Relaxed crystal structures

AlO(OH) (R3m), relaxed in optB86b-vdW:
{"group": "R3m", "cell": {"a": 2.87, "c": 13.375}, "sites": [["Al", "3a", 0, 0, 0], ["O", "3a", 0, 0, 0.3999], ["O", "3a", 0, 0, 0.5885], ["H", "3a", 0, 0, 0.5097]]}

(H3O)Cl·H2O (Pm), relaxed in optB86b-vdW:
{"group": "Pm", "cell": {"a": 4.181, "b": 4.678, "c": 4.368, "beta": 95.5}, "sites": [["O", "1a", 0, 0, 0], ["O", "1a", 0.4228, 0, 0.4262], ["H", "1a", 0.1852, 0, 0.207], ["H", "2c", 0.4281, 0.1706, 0.5624], ["H", "2c", 0.8577, 0.1745, 0.993], ["Cl", "1b", 0.541, 0.5, 0.8987]]}

O2H5Br (Pm), relaxed in optB86b-vdW:
{"group": "Pm", "cell": {"a": 4.33, "b": 4.937, "c": 4.404, "beta": 95.99}, "sites": [["O", "1a", 0, 0, 0], ["O", "1a", 0.4151, 0, 0.4163], ["H", "1a", 0.1901, 0, 0.2098], ["H", "2c", 0.421, 0.1628, 0.5511], ["H", "2c", 0.863, 0.1646, 0.9942], ["Br", "1b", 0.5276, 0.5, 0.8967]]}

H3PO2 (P21), relaxed in optB86b-vdW:
{"group": "P2_1", "cell": {"a": 6.714, "b": 4.524, "c": 3.871, "beta": 89.76}, "sites": [["P", "2a", 0.2433, 0, 0.2477], ["O", "2a", 0.3353, 0.2621, 0.4595], ["O", "2a", 0.1598, 0.7462, 0.4607], ["H", "2a", 0.2563, 0.4668, 0.46], ["H", "2a", 0.399, 0.8995, 1.0321], ["H", "2a", 0.0972, 0.1228, 1.0297]]}

(H3O)Cl·H2O (P1), relaxed in optB86b-vdW:
{"group": "P1", "cell": {"a": 3.816, "b": 4.943, "c": 5.854, "alpha": 107.35, "beta": 76.69, "gamma": 125.62}, "sites": [["Cl", "1a", 0, 0, 0.012], ["O", "1a", 0.6383, 0.5541, 0.3907], ["O", "1a", 1.0411, 0.4128, 0.707], ["H", "1a", 0.3204, 0.4948, 0.5718], ["H", "1a", 0.487, 0.355, 0.2579], ["H", "1a", 0.7363, -0.253, 0.3183], ["H", "1a", 1.0516, 0.293, 0.816], ["H", "1a", 1.0379, 0.6176, 0.8101]]}

(H3O)Br·H2O (P1), relaxed in optB86b-vdW:
{"group": "P1", "cell": {"a": 3.998, "b": 5.221, "c": 5.989, "alpha": 107.77, "beta": 75.47, "gamma": 126.14}, "sites": [["Br", "1a", 0, 0, 0.014], ["O", "1a", 0.6476, 0.5501, 0.3974], ["O", "1a", 0.0538, 0.4157, 0.699], ["H", "1a", 0.3341, 0.4945, 0.5679], ["H", "1a", 0.5121, 0.36, 0.267], ["H", "1a", 0.7459, 0.7335, 0.3247], ["H", "1a", 0.0563, 0.3038, 0.8088], ["H", "1a", 0.0466, 0.6089, 0.7977]]}

(H3O)I·H2O (P1), relaxed in optB86b-vdW:
{"group": "P1", "cell": {"a": 4.31, "b": 5.719, "c": 6.09, "alpha": 106.88, "beta": 74.52, "gamma": 126.2}, "sites": [["I", "1a", 0, 0, 0.016], ["O", "1a", 0.6288, 0.5342, 0.4067], ["O", "1a", 0.0661, 0.4313, 0.6965], ["H", "1a", 0.3393, 0.4962, 0.5664], ["H", "1a", 0.505, 0.3636, 0.2803], ["H", "1a", 0.7404, 0.7066, 0.3324], ["H", "1a", 0.0504, 0.3244, 0.8081], ["H", "1a", 0.0621, 0.6078, 0.788]]}

H5O2I (C2/m), relaxed in optB86b-vdW:
{"group": "C2/m", "cell": {"a": 6.844, "b": 5.326, "c": 5.952, "beta": 105.83}, "sites": [["O", "4i", 0.1173, 0, 0.8785], ["H", "2a", 0, 0, 0], ["H", "8j", 0.0914, 0.1498, 0.7725], ["I", "2d", 0, 0.5, 0.5]]}

(H3O)Cl·H2O (Pm), relaxed in r2SCAN+rVV10:
{"group": "Pm", "cell": {"a": 4.088, "b": 4.669, "c": 4.319, "beta": 94.63}, "sites": [["O", "1a", 0, 0, 0], ["O", "1a", 0.4248, 0, 0.4277], ["H", "1a", 0.1834, 0, 0.2016], ["H", "2c", 0.4268, 0.1686, 0.5633], ["H", "2c", 0.8569, 0.1732, 0.9955], ["Cl", "1b", 0.5373, 0.5, 0.9091]]}
